Relaxed point defects in SrSiN2 (P21/c)

Each is one defect in a periodic cell, named by the atoms that it adds and removes. Nearby atoms may have rearranged, and its site needn't be the most stable one. Unless it was free, the lattice is the bulk crystal's, which may come from another functional.

One N vacancy (N47Si24Sr24, net moment 1 μB), relaxed in r2SCAN:
95
Lattice="-9.7908 0 -5.0562 8.1911 7.2745 -5.05 16.3822 0 -10.1001" pbc="T T T"
N 12.053 5.546 -17.069
Sr 9.311 6.775 -16.803
Sr 15.315 6.758 -16.819
Sr 10.971 3.127 -16.049
N 8.108 2.011 -15.707
Si 12.07 6.239 -15.5
Si 18.065 6.228 -15.506
N 13.632 6.598 -14.755
N 7.649 6.638 -14.729
N 19.613 6.615 -14.748
Si 7.055 1.139 -14.639
N 17.009 5.276 -14.561
N 10.985 5.329 -14.538
Sr 8.318 4.218 -14.334
Sr 14.239 4.158 -14.275
Sr 9.933 0.483 -13.497
N 13.036 1.642 -13.219
N 4.373 2.971 -13.096
N 10.434 2.997 -13.065
N 16.406 3.001 -13.03
Si 5.041 4.594 -13.006
Si 10.986 4.678 -12.952
Si 16.972 4.68 -12.957
Si 5.944 2.414 -12.43
N 6.617 4.106 -12.375
Si 11.978 2.618 -12.297
Si 17.953 2.625 -12.262
N 12.544 4.298 -12.209
N 18.521 4.301 -12.183
N 4.082 5.585 -11.997
N 9.916 5.621 -12.007
N 15.925 5.673 -12.041
Sr 7.116 6.702 -11.762
Sr 1.058 6.799 -11.672
Sr 13.138 6.768 -11.741
Sr 2.745 3.135 -10.995
Sr 8.735 3.14 -11.016
Sr 14.729 3.119 -10.987
N 6.065 1.939 -10.746
N -0.035 2.012 -10.687
N 11.924 1.992 -10.704
N 9.317 0.636 -10.581
N 3.359 0.66 -10.569
N 15.318 0.706 -10.428
Si 3.932 6.232 -10.431
Si 9.88 6.254 -10.415
Si 15.884 6.262 -10.432
Si -1.097 1.043 -9.757
Si 4.926 1.009 -9.82
Si 10.855 1.019 -9.794
N 11.438 6.626 -9.655
N 5.47 6.616 -9.644
N 2.828 5.3 -9.512
N 8.794 5.301 -9.492
N 14.813 5.29 -9.52
N -0.574 6.718 -9.465
Sr 6.045 4.106 -9.23
Sr 0.036 4.171 -9.185
Sr 12.023 4.15 -9.226
Sr 1.664 0.513 -8.47
Sr 7.668 0.547 -8.492
Sr 13.59 0.5 -8.442
N 10.755 1.627 -8.195
N -1.104 1.65 -8.153
N 4.889 1.666 -8.228
N -3.743 2.963 -8.023
N 2.264 2.972 -8.024
N 8.197 3.045 -7.938
Si -3.211 4.655 -7.909
Si 2.815 4.651 -7.922
Si 8.807 4.707 -7.879
Si 3.816 2.599 -7.265
Si -2.197 2.602 -7.242
Si 9.766 2.629 -7.23
N 4.377 4.283 -7.172
N 10.376 4.294 -7.161
N -1.657 4.288 -7.147
N 1.729 5.572 -6.984
N 7.891 5.756 -6.892
Sr 4.965 6.76 -6.663
Sr 0.563 3.114 -5.956
Sr 6.541 3.119 -5.89
N 3.768 1.971 -5.665
N -2.231 1.984 -5.644
N -4.829 0.633 -5.503
N 1.141 0.66 -5.464
N 7.134 0.668 -5.444
Si 7.713 6.327 -5.284
Si -3.288 1.019 -4.714
Si 2.696 1.033 -4.705
N 6.629 5.299 -4.444
Sr 3.814 4.153 -4.147
Sr -0.533 0.533 -3.422
Sr 5.452 0.468 -3.381
N 2.642 1.666 -3.103
